Relaxed crystal structures

LiMoSiO4 (Pnma), relaxed in r2SCAN+U:
{"group": "Pnma", "cell": {"a": 10.515, "b": 5.955, "c": 4.791}, "sites": [["Li", "4a", 0, 0, 0], ["Mo", "4c", 0.2687, 0.25, 0.9903], ["Si", "4c", 0.0855, 0.25, 0.4272], ["O", "4c", 0.094, 0.25, 0.7612], ["O", "4c", 0.4442, 0.25, 0.2052], ["O", "8d", 0.1615, 0.0377, 0.2726]]}

YMo3(BO3)4 (R32), relaxed in r2SCAN+U:
{"group": "R32", "cell": {"a": 9.766, "c": 7.993}, "sites": [["Y", "3a", 0, 0, 0], ["Mo", "9d", 0.549, 0, 0], ["B", "3b", 0, 0, 0.5], ["B", "9e", 0.4492, 0, 0.5], ["O", "9e", 0.8602, 0, 0.5], ["O", "9e", 0.5902, 0, 0.5], ["O", "18f", 0.4592, 0.1451, 0.5046]]}

AlMo2(BO3)3 (P-3c1), relaxed in r2SCAN+U:
{"group": "P-3c1", "cell": {"a": 4.677, "c": 14.849}, "sites": [["Al", "2b", 0, 0, 0], ["Mo", "4d", "1/3", "2/3", 0.1608], ["B", "2a", 0, 0, 0.25], ["B", "4d", "2/3", "1/3", 0.0738], ["O", "6f", 0.2931, 0, 0.25], ["O", "12g", 0.3585, 0.3043, 0.0753]]}

AlMo2(BO3)3 (P-3c1), relaxed in HSE06:
{"group": "P-3c1", "cell": {"a": 4.65, "c": 14.818}, "sites": [["Al", "2b", 0, 0, 0], ["Mo", "4d", "1/3", "2/3", 0.1613], ["B", "2a", 0, 0, 0.25], ["B", "4d", "2/3", "1/3", 0.0743], ["O", "6f", 0.2944, 0, 0.25], ["O", "12g", 0.3588, 0.3075, 0.0757]]}

ScMo2(BO3)3 (P-3c1), relaxed in r2SCAN+U:
{"group": "P-3c1", "cell": {"a": 4.791, "c": 15.268}, "sites": [["Sc", "2b", 0, 0, 0], ["Mo", "4d", "1/3", "2/3", 0.1664], ["B", "2a", 0, 0, 0.25], ["B", "4d", "2/3", "1/3", 0.0835], ["O", "6f", 0.287, 0, 0.25], ["O", "12g", 0.3771, 0.329, 0.083]]}

AlMo2(BO3)3 (C2/c), relaxed in r2SCAN+U:
{"group": "C2/c", "cell": {"a": 8.077, "b": 14.144, "c": 5.637, "beta": 118.76}, "sites": [["Al", "4c", 0.25, 0.25, 0], ["Mo", "8f", 0.2473, 0.5836, 0.0014], ["B", "4e", 0, 0.2498, 0.25], ["B", "4e", 0, 0.5937, 0.25], ["B", "4e", 0, 0.9111, 0.25], ["O", "4e", 0, 0.1532, 0.25], ["O", "4e", 0, 0.4964, 0.25], ["O", "4e", 0, 0.8137, 0.25], ["O", "8f", 0.1419, 0.2965, 0.2281], ["O", "8f", 0.1572, 0.6415, 0.2797], ["O", "8f", 0.1441, 0.9625, 0.2477]]}

AlMo2(BO3)3 (P-3), relaxed in r2SCAN+U:
{"group": "P-3", "cell": {"a": 4.675, "c": 14.87}, "sites": [["Mo", "1a", 0, 0, 0], ["Al", "2d", "1/3", "2/3", 0.1614], ["Mo", "2d", "2/3", "1/3", 0.322], ["Mo", "1b", 0, 0, 0.5], ["B", "2d", "2/3", "1/3", 0.0874], ["B", "2c", 0, 0, 0.235], ["B", "2d", "1/3", "2/3", 0.4111], ["O", "6g", 0.3858, 0.3602, 0.0862], ["O", "6g", 0.2791, 0.9709, 0.2366], ["O", "6g", 0.0396, 0.6648, 0.4113]]}

AlMo2(BO3)3 (P321), relaxed in r2SCAN+U:
{"group": "P321", "cell": {"a": 4.667, "c": 14.982}, "sites": [["Al", "2d", "2/3", "1/3", 0.0745], ["Mo", "2c", 0, 0, 0.2344], ["Mo", "2d", "1/3", "2/3", 0.4115], ["B", "1a", 0, 0, 0], ["B", "2d", "1/3", "2/3", 0.1478], ["B", "2d", "2/3", "1/3", 0.323], ["B", "1b", 0, 0, 0.5], ["O", "3e", 0.2987, 0, 0], ["O", "6g", 0.0238, 0.6365, 0.1495], ["O", "6g", 0.9589, 0.3314, 0.3233], ["O", "3f", 0.7071, 0, 0.5]]}
